Relaxed point defects in MgBi2Te4 (C2/m)

Each is one defect in a periodic cell, named by the atoms that it adds and removes. Nearby atoms may have rearranged, and its site needn't be the most stable one. Unless it was free, the lattice is the bulk crystal's, which may come from another functional.

One Mg vacancy (Bi20Mg9Te40), relaxed in r2SCAN+rVV10:
69
Lattice="-7.1725 10.8794 -0.0133 0 -21.7589 0 0.0375 -10.8794 14.795" pbc="T T T"
Mg -0.041 -17.335 0.001
Mg -0.069 0.043 0.055
Te -5.294 -8.646 0.766
Te -5.344 -12.987 0.93
Te -5.337 -4.288 0.878
Te -5.341 0.06 0.904
Te -5.343 4.42 0.896
Bi -3.048 -15.159 1.81
Bi -3.022 -10.844 1.828
Bi -3.041 -6.469 1.81
Bi -3.08 -2.121 1.882
Bi -3.146 2.234 1.949
Te -1.153 -17.35 2.713
Te -1.118 -12.998 2.693
Te -1.13 -8.634 2.683
Te -1.149 -4.294 2.704
Te -1.182 -21.689 2.799
Te -4.644 -15.274 4.748
Te -4.616 -10.921 4.688
Te -4.63 -6.563 4.703
Te -4.478 -2.159 4.837
Te -4.499 2.159 4.907
Bi -6.601 -13.171 5.308
Bi -6.604 -8.708 5.386
Bi -6.673 -4.397 5.412
Bi -6.494 -0.033 5.362
Bi -6.61 4.2 5.396
Te -1.531 -17.359 6.525
Te -1.642 -13.135 6.669
Te -1.59 -8.735 6.678
Te -1.619 -4.31 6.705
Te -1.882 -21.356 7.154
Mg -3.545 -10.929 7.337
Mg -3.552 -15.317 7.42
Mg -3.546 -6.585 7.368
Mg -3.581 -2.156 7.557
Te -5.545 -17.469 8.119
Te -5.523 -13.09 8.055
Te -5.482 -8.751 8.085
Te -5.53 -4.406 8.118
Te -5.66 -0.109 8.176
Bi -0.491 -17.5 9.249
Bi -0.378 -26.329 9.352
Te -2.521 -19.873 9.446
Bi -0.488 -13.085 9.355
Bi -0.528 -8.79 9.413
Bi -0.323 -22.064 9.66
Te -2.553 -10.943 10.022
Te -2.515 -6.565 10.039
Te -2.529 -15.397 10.053
Te -2.456 -24.053 10.162
Te -6.037 -17.351 12.085
Te -5.977 -12.985 12.077
Te -6.007 -8.632 12.07
Te -6.001 -4.291 12.078
Te -6.07 0.034 12.104
Bi -4.13 -19.576 12.864
Bi -4.052 -15.236 12.925
Bi -4.111 -23.877 12.952
Bi -4.065 -10.8 12.968
Bi -4.086 -6.472 12.952
Te -1.824 -26.035 13.881
Te -1.806 -21.69 13.856
Te -1.817 -17.336 13.854
Te -1.835 -12.988 13.911
Te -1.84 -8.645 13.959
Mg 0.033 -23.87 14.78
Mg 0.028 -15.158 14.79
Mg -7.13 -8.657 14.769
